Relaxed structures: Im-3m Na(111) on Pmmn Cu3Ge(100)

3 cells of Na(111) on 4 of Cu3Ge(100), with [11-2] along [010]; the film is strained by +1.8% and +1.8% in the plane and −0.9% along its normal. The learned potential PET-MAD placed the film on the substrate, for up to three pairs of terminations. DFT then relaxed up to 6 Å on each side of the interface, with the rest of the substrate held and the rest of the film rigid, and the same atoms of each slab alone.

The interface (Cu72Ge24Na30), relaxed in r2SCAN+rVV10:
126
Lattice="0 10.4363 0 -9.0388 -5.2182 0 0 0 35.84" pbc="T T F"
Ge -5.293 -2.605 6.759
Ge -5.293 2.613 6.759
Ge -0.773 2.613 6.759
Ge -0.773 7.831 6.759
Cu -7.527 -3.892 6.905
Cu -7.529 -1.321 6.906
Cu -3.01 -1.321 6.906
Cu -5.272 0.004 6.893
Cu -0.752 0.004 6.893
Cu -7.527 1.326 6.905
Cu -3.007 1.326 6.905
Cu -7.529 3.897 6.906
Cu -3.01 3.897 6.906
Cu -5.272 5.222 6.893
Cu -0.752 5.222 6.893
Cu -3.007 6.544 6.905
Ge -8.24 0.003 8.926
Ge -3.721 0.003 8.926
Ge -8.24 5.221 8.926
Ge -3.721 5.221 8.926
Cu -8.327 -2.607 8.97
Cu -6.021 -1.327 8.958
Cu -6.022 1.332 8.96
Cu -1.502 1.333 8.96
Cu -8.327 2.611 8.97
Cu -3.807 2.611 8.97
Cu -6.021 3.891 8.958
Cu -1.502 3.891 8.958
Cu -6.022 6.551 8.96
Cu -1.502 6.551 8.96
Cu -3.807 7.829 8.97
Cu -1.502 9.109 8.958
Cu -7.518 -3.92 11.014
Ge -5.298 -2.609 11.042
Cu -7.519 -1.297 11.013
Cu -2.999 -1.297 11.013
Cu -5.252 0 11.01
Cu -0.733 0 11.01
Cu -7.518 1.298 11.014
Cu -2.998 1.298 11.014
Ge -5.298 2.609 11.042
Ge -0.779 2.609 11.042
Cu -7.519 3.921 11.013
Cu -2.999 3.921 11.013
Cu -5.252 5.218 11.01
Cu -0.733 5.218 11.01
Cu -2.998 6.516 11.014
Ge -0.779 7.827 11.042
Cu -8.3 -2.62 13.101
Cu -6.049 -1.328 13.078
Ge -8.262 0.002 13.057
Ge -3.711 0.001 13.057
Cu -6.035 1.322 13.078
Cu -1.504 1.307 13.107
Cu -8.3 2.621 13.097
Cu -3.761 2.614 13.105
Cu -6.049 3.915 13.1
Cu -1.526 3.903 13.117
Ge -8.257 5.221 13.079
Ge -3.723 5.221 13.08
Cu -6.036 6.517 13.098
Cu -1.513 6.528 13.117
Cu -3.763 7.822 13.108
Cu -1.518 9.123 13.109
Cu -7.54 -1.285 15.117
Cu -5.219 -0.011 15.078
Cu -7.535 1.278 15.11
Cu -7.514 -3.946 15.178
Ge -5.303 -2.637 15.162
Cu -2.985 -1.286 15.17
Cu -0.724 -0.005 15.211
Cu -2.981 1.28 15.166
Ge -5.294 2.631 15.157
Ge -0.791 2.6 15.228
Cu -7.526 3.932 15.18
Cu -2.996 3.935 15.204
Cu -5.243 5.214 15.192
Cu -0.737 5.209 15.198
Cu -2.986 6.493 15.2
Ge -0.789 7.83 15.227
Cu -6.028 -1.278 17.118
Cu -6.021 1.279 17.093
Cu -8.247 -2.573 17.224
Cu -8.245 2.56 17.232
Cu -3.79 2.578 17.236
Cu -3.796 7.857 17.224
Ge -8.236 -0.006 17.285
Ge -3.782 -0.003 17.289
Cu -1.548 1.312 17.311
Cu -6.041 3.873 17.271
Cu -1.502 3.902 17.321
Cu -6.037 6.55 17.282
Cu -1.495 6.531 17.312
Cu -1.544 9.119 17.315
Ge -8.257 5.21 17.354
Ge -3.762 5.212 17.362
Na -6.068 -1.917 19.722
Na -6.046 1.772 19.699
Na -0.017 1.815 19.757
Na -3.005 3.328 19.806
Na -3.015 7.071 19.763
Na -0.017 8.578 19.791
Na -5.966 5.17 19.892
Na -2.884 0.009 20.105
Na -0.116 5.233 20.067
Na -5.798 -0.177 22.525
Na -8.649 5.159 22.548
Na -2.868 5.182 22.559
Na -5.745 3.272 23.246
Na -8.854 -1.85 23.297
Na -2.676 8.601 23.308
Na -8.775 1.598 24.539
Na -2.749 1.598 24.539
Na -5.762 6.816 24.539
Na -5.762 -0.14 25.758
Na -8.775 5.079 25.758
Na -2.749 5.079 25.758
Na -8.771 -1.876 27.086
Na -5.758 3.342 27.086
Na -2.745 8.56 27.086
Na -8.77 1.607 28.049
Na -2.744 1.607 28.049
Na -5.757 6.825 28.049
Na -5.749 -0.135 29.168
Na -8.762 5.083 29.168
Na -2.736 5.083 29.168

The strained slab of Im-3m Na(111) alone (Na30), relaxed in r2SCAN+rVV10:
30
Lattice="0 10.4363 0 -9.0388 -5.2182 0 0 0 24" pbc="T T F"
Na -5.782 -0.122 6.81
Na -8.788 5.081 6.814
Na -2.758 5.092 6.814
Na -8.787 -1.869 8.028
Na -5.771 3.355 8.034
Na -2.767 8.574 8.032
Na -8.785 1.608 8.913
Na -2.759 1.608 8.913
Na -5.773 6.825 8.914
Na -5.772 -0.133 10.265
Na -8.787 5.084 10.264
Na -2.759 5.086 10.263
Na -8.785 -1.873 11.538
Na -5.772 3.346 11.543
Na -2.76 8.563 11.539
Na -8.784 1.606 12.562
Na -2.758 1.606 12.562
Na -5.771 6.824 12.562
Na -5.77 -0.132 13.781
Na -8.783 5.086 13.781
Na -2.757 5.086 13.781
Na -8.78 -1.868 15.109
Na -5.767 3.35 15.109
Na -2.754 8.568 15.109
Na -8.779 1.615 16.072
Na -2.753 1.615 16.072
Na -5.766 6.833 16.072
Na -5.757 -0.127 17.19
Na -8.77 5.091 17.19
Na -2.744 5.091 17.19
